Relaxed structures: P63/mmc TaS2(0001) on I4/mcm TiSb2(101)

12 cells of TaS2(0001) on 4 of TiSb2(101), with [11-20] along [010]; the film is strained by +2.4% and +0.5% in the plane and −1.3% along its normal. The learned potential PET-MAD placed the film on the substrate, for up to three pairs of terminations. DFT then relaxed up to 6 Å on each side of the interface, with the rest of the substrate held and the rest of the film rigid, and the same atoms of each slab alone.

The interface (48 S, 48 Sb, 24 Ta and 24 Ti atoms), relaxed in r2SCAN+rVV10:
144
Lattice="-4.0263 5.327 0 -14.0957 -10.654 0 0 0 36" pbc="T T F"
Sb -14.034 -5.022 6.52
Sb -8.497 -5.022 6.52
Sb -6.986 0.305 6.52
Sb -1.449 0.305 6.52
Ti -16.88 -4.506 7.015
Ti -11.342 -4.506 7.015
Ti -9.832 0.821 7.015
Ti -4.295 0.821 7.015
Sb -11.486 -7.282 7.166
Sb -9.975 -1.955 7.166
Sb -4.438 -1.955 7.166
Sb -2.927 3.372 7.166
Sb -14.377 -7.872 8.471
Sb -12.866 -2.545 8.471
Sb -7.329 -2.545 8.471
Sb -5.818 2.782 8.471
Ti -12.815 -5.479 9.128
Ti -7.278 -5.479 9.128
Ti -5.767 -0.152 9.128
Ti -0.23 -0.152 9.128
Sb -15.586 -4.726 9.525
Sb -10.049 -4.726 9.525
Sb -8.538 0.601 9.525
Sb -3.001 0.601 9.525
Sb -11.569 -7.48 10.823
Sb -10.058 -2.153 10.823
Sb -4.521 -2.153 10.823
Sb -3.01 3.174 10.823
Ti -14.342 -6.669 11.241
Ti -12.831 -1.342 11.241
Ti -7.294 -1.342 11.241
Ti -5.784 3.985 11.241
Sb -14.31 -9.545 11.685
Sb -12.8 -4.218 11.685
Sb -7.263 -4.218 11.685
Sb -5.752 1.109 11.685
Sb -15.891 -4.912 13.013
Sb -10.354 -4.912 13.013
Sb -8.843 0.415 13.013
Sb -3.306 0.415 13.013
Ti -10.297 -7.777 13.431
Ti -7.278 2.858 13.447
Ti -15.833 -7.788 13.45
Ti -8.806 -2.441 13.46
Sb -13.058 -6.997 13.838
Sb -6.011 -1.678 13.848
Sb -11.551 -1.647 13.875
Sb -4.497 3.641 13.857
Sb -13.026 -4.427 15.136
Sb -14.567 -9.779 15.183
Sb -7.546 -4.394 15.166
Sb -6.023 0.864 15.217
Ti -15.831 -3.666 15.505
Ti -3.236 1.644 15.545
Ti -10.3 -3.682 15.606
Ti -8.838 1.639 15.584
Sb -10.281 -6.627 16.181
Sb -3.208 -1.315 16.173
Sb -15.789 -6.685 16.27
Sb -8.844 -1.277 16.419
Sb -6.126 -1.913 17.349
Sb -13.116 -7.285 17.406
Sb -11.716 -2.027 17.433
Sb -4.622 3.369 17.407
Sb -14.353 -4.151 17.793
Ti -17.09 -4.711 17.894
Ti -4.674 0.554 17.861
Sb -8.789 -4.107 17.952
Sb -1.717 1.178 17.984
Sb -7.306 1.432 17.979
Ti -11.749 -4.843 18.172
Ti -10.114 0.656 18.709
S -10.907 -6.266 20.234
S -16.428 -4.185 20.327
S -14.346 -6.806 20.401
S -12.801 -3.714 20.37
S -9.555 -3.208 20.437
S -6.234 -2.866 20.424
S -11.533 -0.545 20.433
S -8.302 -0.163 20.389
S -4.852 0.328 20.364
S -6.931 2.988 20.413
S -3.551 3.431 20.466
S -1.579 0.762 20.608
Ta -14.728 -2.914 21.79
Ta -12.73 -5.66 21.894
Ta -9.347 -5.173 21.929
Ta -6.706 1.048 21.939
Ta -14.069 -8.649 22.002
Ta -16.08 -6.059 21.979
Ta -11.354 -2.479 21.974
Ta -8.015 -2.076 21.98
Ta -4.694 -1.648 21.951
Ta -10.022 0.593 22.015
Ta -3.369 1.551 22.05
Ta -5.343 4.101 22.023
S -10.918 -6.38 23.37
S -16.242 -4.076 23.396
S -12.977 -3.689 23.378
S -14.274 -6.743 23.51
S -9.582 -3.262 23.481
S -6.226 -2.8 23.516
S -11.611 -0.576 23.507
S -8.216 -0.144 23.496
S -4.919 0.292 23.453
S -1.53 0.763 23.53
S -6.942 2.948 23.491
S -3.538 3.464 23.564
S -15.834 -7.952 26.436
S -12.479 -7.508 26.436
S -17.848 -5.289 26.436
S -14.492 -4.845 26.436
S -11.136 -4.401 26.436
S -7.78 -3.957 26.436
S -13.149 -1.737 26.436
S -9.793 -1.293 26.436
S -6.437 -0.849 26.436
S -3.081 -0.405 26.436
S -8.45 1.814 26.436
S -5.095 2.258 26.436
Ta -14.037 -8.688 27.965
Ta -16.05 -6.024 27.965
Ta -12.694 -5.581 27.965
Ta -9.338 -5.137 27.965
Ta -14.707 -2.917 27.965
Ta -11.351 -2.473 27.965
Ta -7.996 -2.029 27.965
Ta -4.64 -1.585 27.965
Ta -10.009 0.634 27.965
Ta -6.653 1.078 27.965
Ta -3.297 1.522 27.965
Ta -5.31 4.186 27.965
S -15.828 -7.95 29.509
S -12.472 -7.506 29.509
S -17.841 -5.287 29.509
S -14.485 -4.843 29.509
S -11.129 -4.399 29.509
S -7.774 -3.955 29.509
S -13.143 -1.736 29.509
S -9.787 -1.292 29.509
S -6.431 -0.848 29.509
S -3.075 -0.404 29.509
S -8.444 1.816 29.509
S -5.088 2.26 29.509

The strained slab of P63/mmc TaS2(0001) alone (48 S and 24 Ta atoms), relaxed in r2SCAN+rVV10:
72
Lattice="-4.0263 5.327 0 -14.0957 -10.654 0 0 0 22.4" pbc="T T F"
S -14.276 -6.794 6.63
S -10.92 -6.349 6.629
S -16.288 -4.13 6.629
S -12.932 -3.686 6.629
S -9.576 -3.242 6.63
S -6.221 -2.798 6.629
S -11.59 -0.578 6.63
S -8.234 -0.135 6.629
S -4.878 0.309 6.629
S -1.524 0.753 6.628
S -6.891 2.973 6.63
S -3.536 3.416 6.628
Ta -14.058 -8.723 8.172
Ta -16.072 -6.058 8.172
Ta -12.714 -5.613 8.172
Ta -9.358 -5.17 8.173
Ta -14.727 -2.949 8.172
Ta -11.372 -2.506 8.173
Ta -8.015 -2.062 8.173
Ta -4.66 -1.619 8.173
Ta -10.028 0.602 8.173
Ta -6.673 1.045 8.173
Ta -3.317 1.49 8.173
Ta -5.329 4.153 8.173
S -14.276 -6.794 9.707
S -10.919 -6.35 9.708
S -16.288 -4.13 9.708
S -12.932 -3.686 9.708
S -9.577 -3.242 9.709
S -6.221 -2.798 9.709
S -11.59 -0.578 9.709
S -8.234 -0.135 9.709
S -4.878 0.309 9.709
S -1.523 0.753 9.709
S -6.891 2.973 9.709
S -3.536 3.416 9.709
S -15.816 -7.954 12.69
S -12.46 -7.51 12.69
S -17.829 -5.29 12.69
S -14.474 -4.846 12.69
S -11.118 -4.402 12.69
S -7.762 -3.959 12.69
S -13.131 -1.739 12.69
S -9.775 -1.295 12.69
S -6.419 -0.851 12.69
S -3.063 -0.407 12.69
S -8.432 1.812 12.69
S -5.076 2.256 12.69
Ta -14.019 -8.69 14.218
Ta -16.032 -6.026 14.218
Ta -12.676 -5.582 14.218
Ta -9.32 -5.138 14.218
Ta -14.689 -2.919 14.218
Ta -11.333 -2.475 14.218
Ta -7.977 -2.031 14.218
Ta -4.622 -1.587 14.218
Ta -9.991 0.632 14.218
Ta -6.635 1.076 14.218
Ta -3.279 1.52 14.218
Ta -5.292 4.184 14.218
S -15.81 -7.952 15.762
S -12.454 -7.508 15.762
S -17.823 -5.289 15.762
S -14.467 -4.845 15.762
S -11.111 -4.401 15.762
S -7.755 -3.957 15.762
S -13.124 -1.737 15.762
S -9.768 -1.293 15.762
S -6.413 -0.849 15.762
S -3.057 -0.406 15.762
S -8.426 1.814 15.762
S -5.07 2.258 15.762
